Relaxed point defects in Cd5S12Li12Hg (C2)

Each is one defect in a periodic cell, named by the atoms that it adds and removes. Nearby atoms may have rearranged, and its site needn't be the most stable one. Unless it was free, the lattice is the bulk crystal's, which may come from another functional.

S in place of one Cd atom (Cd39Hg8Li96S97, charge +2), relaxed in r2SCAN+rVV10:
240
Lattice="0 -11.5415 0 11.4465 -5.7708 0.1035 -0.2532 0 35.2342" pbc="T T T"
Cd 0.002 -5.71 0.002
Cd 8.609 -8.62 0.097
Cd 5.629 -5.778 0.07
Cd 8.534 -14.421 0.227
S 1.155 -10.19 1.229
S 4.29 -12.954 1.49
S 4.193 -7.279 1.536
S 1.404 -4.282 1.514
S 10.01 -12.936 1.59
S 7.169 -10.077 1.562
S 7.074 -4.365 1.587
S 9.943 -7.134 1.667
Cd 2.799 -5.755 3.024
Cd 2.857 -11.676 3.068
Cd 8.531 -11.514 3.13
Cd 5.68 -8.675 3.052
Cd 11.383 -8.653 3.127
Cd 5.648 -2.876 3.077
Cd 11.255 -14.364 3.217
Cd 8.447 -5.765 3.189
S 4.173 -10.104 4.483
S 1.392 -7.248 4.488
S 4.215 -4.334 4.536
S 1.336 -1.436 4.534
S 9.924 -15.894 4.637
S 7.077 -12.976 4.563
S 9.977 -10.102 4.611
S 7.047 -7.256 4.607
Cd 8.479 -14.399 6.137
Cd 11.398 -11.561 6.135
Cd 5.621 -11.52 6.072
Cd 2.792 -8.667 6.081
Cd 8.521 -8.665 6.125
Cd 5.631 -5.763 6.101
Cd 2.788 -2.889 6.067
Cd 11.371 -5.761 6.182
S 4.208 -12.984 7.619
S 1.351 -10.1 7.62
S 7.06 -10.109 7.644
S 4.201 -7.223 7.633
S 1.352 -4.339 7.597
S 9.942 -12.986 7.676
S 9.932 -7.221 7.688
S 7.067 -4.336 7.659
Li 2.774 -11.547 8.911
Li 5.63 -8.662 8.931
Li 2.768 -5.775 8.911
Li 5.63 -2.886 8.928
Li 11.354 -14.428 8.992
Li 8.492 -11.545 8.95
Li 11.356 -8.664 8.982
Li 8.493 -5.775 8.96
Li 8.494 -14.434 9.134
Li 5.632 -11.547 9.098
Li 2.77 -8.657 9.088
Li 8.487 -8.662 9.13
Li 5.63 -5.776 9.107
Li 2.771 -2.889 9.075
Li 11.352 -11.545 9.155
Li 11.353 -5.779 9.169
S 9.915 -15.872 10.437
S 7.055 -12.987 10.405
S 4.194 -10.103 10.384
S 9.913 -10.101 10.431
S 1.328 -7.213 10.36
S 7.052 -7.217 10.408
S 4.192 -4.329 10.381
S 1.332 -1.448 10.356
Li 2.755 -11.547 11.784
Li 5.616 -11.539 11.846
Li 8.476 -11.547 11.832
Li 2.753 -8.653 11.826
Li 5.615 -8.662 11.809
Li 2.753 -5.774 11.784
Li 5.615 -5.767 11.849
Li 8.476 -5.776 11.835
Li 2.754 -2.882 11.822
Li 5.616 -2.89 11.807
Li 8.476 -14.423 11.876
Li 11.338 -14.431 11.864
Li 11.337 -11.537 11.901
Li 8.477 -8.653 11.874
Li 11.338 -8.661 11.859
Li 11.339 -5.768 11.904
S 4.183 -12.985 13.2
S 1.321 -10.1 13.176
S 7.044 -10.1 13.226
S 4.182 -7.213 13.201
S 1.32 -4.328 13.174
S 7.043 -4.329 13.226
S 9.905 -12.984 13.252
S 9.905 -7.214 13.252
Li 5.672 -14.379 14.632
Li 5.672 -11.588 14.642
Li 2.812 -11.494 14.607
Li 2.81 -8.702 14.62
Li -0.051 -8.608 14.582
Li 5.673 -8.608 14.632
Li -0.052 -5.816 14.592
Li 5.672 -5.817 14.644
Li 2.81 -5.722 14.607
Li 2.81 -2.931 14.617
Li -0.051 -2.837 14.581
Li -0.052 -0.046 14.594
Li 8.533 -14.473 14.67
Li 8.534 -11.493 14.658
Li 8.533 -8.702 14.669
Li 8.534 -5.722 14.659
S 10.005 -15.868 15.946
S 7.144 -12.983 15.919
S 4.284 -10.098 15.894
S 10.006 -10.097 15.945
S 1.421 -7.212 15.868
S 7.145 -7.212 15.919
S 4.283 -4.327 15.893
S 1.421 -1.442 15.868
Hg 2.735 -10.103 17.643
Hg -0.127 -7.218 17.617
Hg 2.735 -4.332 17.643
Hg -0.127 -1.449 17.617
Hg 5.596 -12.988 17.67
Hg 8.458 -10.102 17.695
Hg 5.597 -7.218 17.67
Hg 8.457 -4.332 17.695
S 4.049 -12.986 19.417
S 1.188 -10.1 19.392
S 6.911 -10.1 19.444
S 4.049 -7.215 19.418
S 1.187 -4.329 19.391
S 6.91 -4.33 19.443
S 9.772 -12.986 19.469
S 9.771 -7.216 19.469
Li 8.382 -14.475 20.719
Li 5.521 -14.381 20.705
Li 5.521 -11.589 20.694
Li 11.244 -11.589 20.746
Li 2.66 -11.495 20.678
Li 8.383 -11.495 20.73
Li 2.66 -8.704 20.668
Li 8.383 -8.705 20.721
Li 5.521 -8.61 20.705
Li 5.521 -5.819 20.696
Li 11.244 -5.819 20.743
Li 2.66 -5.724 20.679
Li 8.381 -5.726 20.73
Li 2.66 -2.934 20.668
Li 11.245 -14.38 20.755
Li 11.244 -8.61 20.756
S 7.011 -12.986 22.137
S 4.15 -10.101 22.112
S 1.288 -7.215 22.085
S 7.01 -7.215 22.138
S 4.149 -4.33 22.112
S 1.287 -1.445 22.085
S 9.872 -15.872 22.162
S 9.873 -10.1 22.163
Li -0.147 -11.54 23.432
Li -0.144 -5.768 23.436
Li 5.578 -14.433 23.531
Li 8.439 -14.425 23.511
Li 2.717 -11.548 23.504
Li 5.578 -11.539 23.488
Li -0.146 -8.661 23.475
Li 2.716 -8.653 23.461
Li 5.577 -8.661 23.533
Li 8.439 -8.654 23.515
Li 2.716 -5.777 23.507
Li 5.576 -5.769 23.491
Li -0.145 -2.892 23.479
Li 2.716 -2.883 23.462
Li 8.44 -11.546 23.556
Li 8.437 -5.777 23.555
S 4.141 -12.987 24.93
S 1.277 -10.101 24.901
S 4.137 -7.216 24.934
S 1.279 -4.33 24.907
S 9.864 -12.984 24.978
S 7.001 -10.1 24.957
S 9.86 -7.218 24.98
S 6.999 -4.332 24.955
Li -0.162 -11.548 26.169
Li 5.564 -11.546 26.232
Li 2.698 -8.663 26.205
Li -0.16 -5.774 26.184
Li 5.56 -5.775 26.241
Li 2.705 -2.89 26.207
Li 8.422 -14.428 26.25
Li -0.162 -8.655 26.347
Li 8.422 -8.66 26.263
Li 5.563 -14.432 26.407
Li 2.7 -11.544 26.376
Li 8.424 -11.545 26.428
Li 5.563 -8.655 26.409
Li 2.7 -5.774 26.388
Li 8.419 -5.775 26.427
Li -0.164 -2.892 26.354
S 1.259 -1.448 27.646
S 9.842 -15.869 27.719
S 6.991 -12.994 27.707
S 4.125 -10.104 27.678
S 9.842 -10.108 27.739
S 1.251 -7.214 27.665
S 6.984 -7.212 27.718
S 4.133 -4.336 27.694
Cd -0.176 -11.527 29.159
Cd 5.561 -11.533 29.236
Cd 2.715 -8.626 29.201
Cd -0.204 -5.783 29.202
Cd 2.671 -2.892 29.21
Cd 8.403 -14.436 29.259
Cd 8.405 -8.657 29.271
Cd 5.577 -5.742 29.268
S 4.144 -13.029 30.73
S 1.265 -10.108 30.698
S 1.217 -4.322 30.728
S 9.809 -13.022 30.847
S 6.978 -10.103 30.794
S 4.111 -7.201 30.768
S 9.849 -7.199 30.799
S 7.027 -4.325 30.853
Cd -0.059 -8.588 32.117
Cd 2.745 -11.525 32.153
Cd 2.664 -5.737 32.208
Cd -0.208 -2.879 32.205
Cd 8.39 -11.53 32.308
Cd 5.547 -8.639 32.253
Cd 8.354 -5.887 32.276
Cd 5.516 -2.905 32.282
S 1.185 -7.167 33.745
S 1.233 -1.349 33.675
S 7.008 -13.058 33.803
S 4.127 -10.135 33.757
S 9.782 -10.056 33.832
S 6.907 -7.176 33.848
S 4.025 -4.3 33.781
S 10.049 -15.95 34.078
Cd 2.677 -8.636 35.102
Cd 2.572 -2.845 35.244
S 11.192 -17.153 35.33
Cd 5.572 -11.559 35.27

S in place of one Cd atom (Cd39Hg8Li96S97, charge +1, atomic moments summing to 0.7 μB), loosely relaxed in r2SCAN+rVV10:
240
Lattice="0 -11.5415 0 11.4465 -5.7708 0.1035 -0.2532 0 35.2342" pbc="T T T"
Cd 0.002 -5.731 0
Cd 8.631 -8.661 0.116
Cd 5.708 -5.781 0.073
Cd 8.494 -14.362 0.241
S 1.2 -9.973 1.294
S 4.246 -12.968 1.499
S 4.241 -7.252 1.537
S 1.417 -4.324 1.524
S 9.981 -12.905 1.615
S 7.124 -10.101 1.559
S 7.106 -4.352 1.617
S 9.977 -7.247 1.663
Cd 2.778 -11.633 3.006
Cd 2.816 -5.779 3.028
Cd 8.501 -11.498 3.136
Cd 5.68 -8.677 3.059
Cd 11.373 -8.703 3.128
Cd 8.515 -5.848 3.121
Cd 5.635 -2.877 3.068
Cd 11.246 -14.352 3.212
S 4.144 -10.117 4.47
S 1.385 -7.251 4.505
S 1.326 -1.428 4.516
S 9.904 -15.891 4.618
S 7.06 -12.977 4.57
S 9.954 -10.127 4.646
S 7.044 -7.244 4.609
S 4.208 -4.328 4.553
Cd 8.468 -14.41 6.121
Cd 11.395 -11.575 6.147
Cd 5.598 -11.518 6.058
Cd 2.787 -8.676 6.071
Cd 8.506 -8.66 6.119
Cd 5.624 -5.759 6.093
Cd 2.764 -2.873 6.05
Cd 11.356 -5.758 6.153
S 4.194 -12.985 7.625
S 1.342 -10.107 7.619
S 7.042 -10.112 7.649
S 4.193 -7.226 7.638
S 1.346 -4.335 7.607
S 9.927 -13.001 7.69
S 9.925 -7.219 7.692
S 7.057 -4.337 7.669
Li 2.762 -11.548 8.905
Li 8.479 -11.549 8.94
Li 5.62 -8.664 8.925
Li 2.761 -5.775 8.903
Li 5.62 -2.886 8.921
Li 11.346 -14.435 8.986
Li 11.347 -8.664 8.974
Li 8.485 -5.777 8.953
Li 8.484 -14.439 9.125
Li 5.621 -11.549 9.086
Li 11.342 -11.547 9.147
Li 2.76 -8.66 9.075
Li 8.477 -8.664 9.116
Li 5.621 -5.779 9.097
Li 2.762 -2.892 9.064
Li 11.344 -5.783 9.153
S 9.909 -15.876 10.443
S 7.045 -12.988 10.41
S 4.185 -10.103 10.388
S 9.904 -10.103 10.433
S 1.321 -7.215 10.363
S 7.045 -7.219 10.412
S 4.185 -4.331 10.385
S 1.325 -1.449 10.361
Li 2.748 -11.548 11.778
Li 5.61 -11.54 11.839
Li 8.469 -11.548 11.825
Li 2.748 -8.654 11.817
Li 5.609 -8.663 11.802
Li 2.747 -5.776 11.777
Li 5.61 -5.768 11.842
Li 8.471 -5.779 11.829
Li 2.748 -2.883 11.814
Li 5.61 -2.892 11.801
Li 8.471 -14.424 11.868
Li 11.332 -14.433 11.857
Li 11.331 -11.538 11.893
Li 8.471 -8.654 11.865
Li 11.332 -8.663 11.851
Li 11.334 -5.77 11.895
S 4.179 -12.986 13.2
S 1.317 -10.101 13.176
S 7.04 -10.101 13.226
S 4.179 -7.215 13.201
S 1.316 -4.33 13.174
S 7.04 -4.33 13.226
S 9.901 -12.985 13.252
S 9.902 -7.216 13.252
Li 5.671 -14.379 14.628
Li 5.671 -11.59 14.637
Li 2.81 -11.494 14.603
Li 2.809 -8.704 14.614
Li -0.052 -8.608 14.577
Li 5.671 -8.608 14.628
Li -0.053 -5.818 14.587
Li 5.67 -5.819 14.639
Li 2.809 -5.722 14.602
Li 2.809 -2.934 14.612
Li -0.052 -2.837 14.575
Li -0.053 -0.048 14.588
Li 8.532 -14.475 14.665
Li 8.532 -11.492 14.653
Li 8.532 -8.704 14.663
Li 8.533 -5.722 14.654
S 10.006 -15.869 15.944
S 7.145 -12.984 15.917
S 4.284 -10.099 15.892
S 10.006 -10.098 15.943
S 1.421 -7.213 15.866
S 7.145 -7.213 15.918
S 4.283 -4.328 15.891
S 1.421 -1.443 15.866
Hg 2.735 -10.104 17.644
Hg -0.127 -7.218 17.618
Hg 2.735 -4.332 17.644
Hg -0.127 -1.449 17.618
Hg 5.596 -12.989 17.67
Hg 8.458 -10.103 17.695
Hg 5.597 -7.218 17.671
Hg 8.458 -4.332 17.696
S 4.049 -12.987 19.42
S 1.187 -10.1 19.393
S 6.91 -10.1 19.446
S 4.049 -7.215 19.42
S 1.187 -4.329 19.394
S 6.909 -4.33 19.445
S 9.771 -12.986 19.472
S 9.771 -7.216 19.472
Li 8.383 -14.477 20.724
Li 5.521 -14.381 20.71
Li 5.522 -11.591 20.699
Li 2.66 -11.495 20.683
Li 8.383 -11.495 20.735
Li 2.661 -8.706 20.673
Li 8.384 -8.706 20.726
Li 5.522 -8.61 20.71
Li 5.521 -5.82 20.701
Li 11.245 -5.821 20.749
Li 2.661 -5.724 20.684
Li 8.382 -5.725 20.735
Li 2.661 -2.936 20.674
Li 11.245 -14.38 20.76
Li 11.245 -11.591 20.75
Li 11.245 -8.609 20.762
S 7.014 -12.987 22.137
S 4.152 -10.102 22.111
S 1.291 -7.216 22.085
S 7.013 -7.217 22.137
S 4.152 -4.331 22.112
S 1.291 -1.446 22.085
S 9.875 -15.872 22.161
S 9.876 -10.101 22.163
Li -0.142 -11.541 23.441
Li -0.139 -5.768 23.444
Li 5.583 -14.435 23.537
Li 8.445 -14.425 23.519
Li 2.721 -11.55 23.51
Li 5.583 -11.54 23.496
Li -0.14 -8.663 23.481
Li 2.721 -8.654 23.469
Li 5.582 -8.663 23.538
Li 8.444 -8.655 23.522
Li 2.722 -5.778 23.514
Li 5.582 -5.769 23.499
Li -0.14 -2.893 23.486
Li 2.721 -2.884 23.471
Li 8.445 -11.548 23.562
Li 8.443 -5.778 23.561
S 4.148 -12.989 24.926
S 1.283 -10.104 24.895
S 4.147 -7.217 24.928
S 1.288 -4.332 24.905
S 7.008 -4.332 24.95
S 9.871 -12.985 24.974
S 7.008 -10.101 24.952
S 9.868 -7.219 24.975
Li -0.153 -11.552 26.185
Li 5.571 -11.548 26.241
Li 2.707 -8.666 26.213
Li -0.151 -5.776 26.191
Li 2.714 -2.892 26.221
Li 8.432 -14.43 26.263
Li 8.43 -8.661 26.274
Li 5.571 -5.777 26.252
Li 5.573 -14.433 26.413
Li 2.707 -11.546 26.383
Li 8.432 -11.544 26.435
Li -0.154 -8.663 26.351
Li 5.573 -8.655 26.416
Li 2.713 -5.777 26.397
Li 8.43 -5.776 26.432
Li -0.155 -2.891 26.362
S 1.264 -7.229 27.648
S 1.266 -1.446 27.645
S 9.851 -15.875 27.719
S 7 -12.995 27.699
S 4.135 -10.105 27.668
S 9.846 -10.102 27.73
S 6.998 -7.212 27.712
S 4.149 -4.339 27.688
Cd -0.161 -11.523 29.188
Cd 5.57 -11.527 29.244
Cd 2.723 -8.636 29.218
Cd -0.199 -5.798 29.191
Cd 2.687 -2.886 29.218
Cd 8.41 -14.439 29.268
Cd 8.429 -8.638 29.289
Cd 5.599 -5.742 29.28
S 4.146 -13.012 30.724
S 1.289 -10.114 30.721
S 1.238 -4.347 30.69
S 9.814 -13.019 30.833
S 6.989 -10.097 30.783
S 4.133 -7.202 30.762
S 9.865 -7.193 30.819
S 7.057 -4.342 30.866
Cd -0.051 -8.576 32.122
Cd 2.677 -11.615 32.213
Cd 2.689 -5.724 32.201
Cd -0.19 -2.931 32.204
Cd 8.379 -11.549 32.307
Cd 5.56 -8.642 32.267
Cd 8.422 -5.855 32.332
Cd 5.514 -2.904 32.275
S 4.088 -10.127 33.721
S 1.212 -7.137 33.722
S 1.218 -1.477 33.669
S 6.962 -13.028 33.805
S 9.778 -10.096 33.818
S 6.954 -7.192 33.839
S 4.071 -4.329 33.784
S 10 -15.741 34.039
Cd 2.708 -8.587 35.099
S -0.246 -11.077 35.226
Cd 2.561 -2.891 35.225
Cd 5.493 -11.554 35.265

Li in place of one S atom (Cd40Hg8Li97S95, charge +1), loosely relaxed in r2SCAN+rVV10:
240
Lattice="0 -11.5415 0 11.4465 -5.7708 0.1035 -0.2532 0 35.2342" pbc="T T T"
Cd 2.886 -2.845 0.029
Cd 8.579 -14.429 0.093
Cd 5.759 -11.519 0.066
Cd 8.625 -8.642 0.097
Cd 5.627 -5.829 0.058
Cd 0.203 -11.327 0.152
Cd 2.653 -8.88 0.249
S 4.219 -7.344 1.538
S 1.465 -4.366 1.472
S 6.986 -4.258 1.532
S 10.14 -13.134 1.616
S 4.145 -12.803 1.562
S 7.245 -10.125 1.594
S 10.068 -7.103 1.642
Cd 2.579 -11.106 2.646
Cd 0.379 -8.905 2.642
Cd 5.564 -14.3 3.023
Cd 8.673 -11.644 3.05
Cd 5.725 -8.717 3.05
Cd 2.85 -5.814 3.026
Cd 0.027 -3.02 2.983
Cd 8.357 -5.677 3.051
Li 11.222 -5.934 3.259
S 1.405 -1.291 4.343
S 10.08 -15.838 4.421
S 4.167 -10.159 4.423
S 1.37 -7.332 4.407
S 7.123 -12.999 4.522
S 4.209 -4.291 4.506
S 9.994 -10.123 4.584
S 7.088 -7.213 4.555
Cd -0.012 -5.853 5.945
Cd 8.568 -14.436 6.026
Cd 5.64 -11.539 5.981
Cd 2.843 -8.668 5.993
Cd 5.632 -5.73 6.032
Cd 2.761 -2.812 5.972
Cd 8.542 -8.658 6.061
Cd 11.395 -17.273 6.154
S 1.354 -4.316 7.505
S 4.208 -12.97 7.563
S 9.962 -13.005 7.623
S 1.376 -10.082 7.578
S 7.063 -10.1 7.576
S 4.217 -7.205 7.578
S 9.955 -7.205 7.635
S 7.117 -4.329 7.583
Li 5.651 -14.42 8.847
Li 2.778 -5.751 8.833
Li 11.373 -14.422 8.948
Li 2.786 -11.533 8.864
Li 8.5 -11.544 8.872
Li 5.641 -8.651 8.868
Li 11.369 -8.658 8.923
Li 8.512 -5.768 8.911
Li 5.639 -11.53 9.029
Li 2.787 -8.633 9.026
Li 5.649 -5.77 9.038
Li 2.783 -2.882 9.003
Li 11.375 -17.305 9.124
Li 8.51 -14.428 9.067
Li 11.362 -11.532 9.079
Li 8.49 -8.661 9.065
S 7.061 -12.978 10.346
S 4.201 -10.09 10.337
S 1.337 -7.195 10.308
S 4.205 -4.32 10.32
S 1.343 -1.445 10.311
S 9.925 -15.865 10.396
S 9.92 -10.095 10.374
S 7.064 -7.209 10.358
Li 2.76 -11.537 11.74
Li 2.76 -5.763 11.731
Li 8.479 -14.415 11.826
Li 11.343 -14.418 11.82
Li 5.621 -11.532 11.794
Li 8.48 -11.538 11.778
Li 11.341 -11.529 11.848
Li 5.62 -8.651 11.761
Li 11.342 -8.654 11.813
Li 2.757 -8.643 11.777
Li 8.483 -8.647 11.825
Li 5.619 -5.76 11.797
Li 8.481 -5.767 11.793
Li 2.762 -2.877 11.771
Li 5.621 -2.879 11.752
Li 11.344 -5.763 11.863
S 1.321 -10.09 13.137
S 1.32 -4.32 13.133
S 4.183 -12.976 13.159
S 9.903 -12.974 13.211
S 7.044 -10.092 13.183
S 4.181 -7.203 13.159
S 9.905 -7.208 13.214
S 7.041 -4.32 13.184
Li -0.057 -2.832 14.55
Li 8.524 -14.463 14.636
Li 5.664 -14.372 14.598
Li 5.665 -11.578 14.608
Li 2.805 -11.488 14.577
Li 8.526 -11.487 14.624
Li 2.804 -8.691 14.587
Li 8.525 -8.694 14.637
Li -0.059 -8.601 14.551
Li 5.665 -8.602 14.597
Li -0.059 -5.807 14.558
Li 5.663 -5.806 14.61
Li 2.803 -5.716 14.574
Li 8.525 -5.717 14.628
Li 2.803 -2.921 14.583
Li -0.059 -0.036 14.565
S 1.408 -7.204 15.84
S 1.409 -1.435 15.842
S 9.992 -15.86 15.917
S 7.131 -12.975 15.89
S 4.272 -10.09 15.866
S 9.993 -10.091 15.917
S 7.13 -7.205 15.889
S 4.27 -4.319 15.865
Hg 2.743 -10.098 17.64
Hg -0.119 -7.212 17.615
Hg 2.742 -4.327 17.639
Hg -0.118 -1.445 17.617
Hg 8.466 -15.869 17.693
Hg 5.604 -12.983 17.665
Hg 8.467 -10.099 17.692
Hg 5.604 -7.213 17.665
S 4.067 -12.984 19.425
S 1.205 -10.098 19.4
S 4.068 -7.214 19.426
S 1.205 -4.327 19.4
S 9.789 -12.984 19.479
S 6.929 -10.098 19.453
S 9.789 -7.213 19.48
S 6.928 -4.327 19.454
Li 8.395 -14.473 20.746
Li 5.534 -14.38 20.729
Li 5.534 -11.587 20.719
Li 2.673 -11.495 20.702
Li 2.673 -8.702 20.693
Li 8.396 -8.702 20.747
Li 5.535 -8.609 20.729
Li 5.534 -5.817 20.72
Li 2.673 -5.724 20.702
Li 2.673 -2.931 20.693
Li 11.258 -14.38 20.781
Li 11.257 -11.586 20.771
Li 8.396 -11.494 20.756
Li 11.258 -8.609 20.782
Li 11.258 -5.816 20.771
Li 8.395 -5.724 20.756
S 4.157 -10.099 22.132
S 1.295 -7.214 22.105
S 4.156 -4.328 22.132
S 1.296 -1.443 22.105
S 9.88 -15.869 22.184
S 7.018 -12.984 22.158
S 9.88 -10.099 22.184
S 7.018 -7.213 22.158
Li -0.143 -11.539 23.477
Li 2.719 -11.545 23.544
Li 5.581 -11.539 23.529
Li -0.143 -8.658 23.518
Li 2.719 -8.653 23.502
Li -0.143 -5.768 23.478
Li 2.718 -5.774 23.544
Li 5.58 -5.767 23.531
Li -0.143 -2.888 23.519
Li 2.719 -2.883 23.504
Li 5.58 -14.43 23.571
Li 8.441 -14.423 23.556
Li 8.441 -11.543 23.597
Li 5.581 -8.658 23.57
Li 8.442 -8.653 23.557
Li 8.441 -5.773 23.597
S 1.276 -10.099 24.934
S 1.276 -4.329 24.936
S 4.138 -12.986 24.961
S 9.86 -12.982 25.012
S 7.001 -10.098 24.987
S 4.137 -7.212 24.96
S 9.86 -7.214 25.012
S 6.997 -4.328 24.988
Li -0.166 -11.544 26.234
Li -0.169 -5.77 26.24
Li 8.417 -14.426 26.314
Li 5.558 -11.543 26.288
Li 2.695 -8.655 26.261
Li 8.418 -8.654 26.32
Li 5.556 -5.772 26.295
Li 2.698 -2.889 26.266
Li 2.693 -11.546 26.432
Li -0.167 -8.653 26.405
Li 2.695 -5.77 26.433
Li -0.171 -2.888 26.406
Li 5.555 -14.428 26.463
Li 8.417 -11.541 26.487
Li 5.556 -8.655 26.456
Li 8.416 -5.771 26.483
S 4.113 -10.099 27.715
S 1.249 -7.205 27.698
S 4.116 -4.332 27.736
S 1.254 -1.455 27.698
S 9.835 -15.868 27.768
S 6.974 -12.984 27.754
S 9.83 -10.094 27.785
S 6.973 -7.213 27.751
Cd -0.196 -11.545 29.237
Cd 8.393 -14.429 29.326
Cd 5.528 -11.537 29.301
Cd 2.67 -8.652 29.267
Cd 8.372 -8.658 29.343
Cd -0.182 -5.751 29.258
Cd 5.543 -5.768 29.32
Cd 2.657 -2.905 29.287
S 4.083 -12.991 30.805
S 1.221 -10.098 30.769
S 4.077 -7.213 30.816
S 1.229 -4.334 30.831
S 9.811 -12.979 30.863
S 6.911 -10.081 30.867
S 9.809 -7.211 30.863
S 6.983 -4.338 30.858
Cd -0.226 -8.661 32.245
Cd 2.658 -11.527 32.275
Cd 8.369 -11.522 32.33
Cd 2.615 -5.826 32.326
Cd 5.506 -2.897 32.303
Cd -0.202 -2.837 32.281
Cd 5.456 -8.649 32.366
Cd 8.405 -5.773 32.379
S 6.924 -12.978 33.83
S 4.031 -4.325 33.798
S 1.171 -1.35 33.841
S 9.842 -15.881 33.927
S 3.978 -10.072 33.898
S 9.809 -10.088 33.867
S 1.225 -7.335 33.854
S 6.927 -7.207 33.868
Cd -0.25 -5.814 35.221
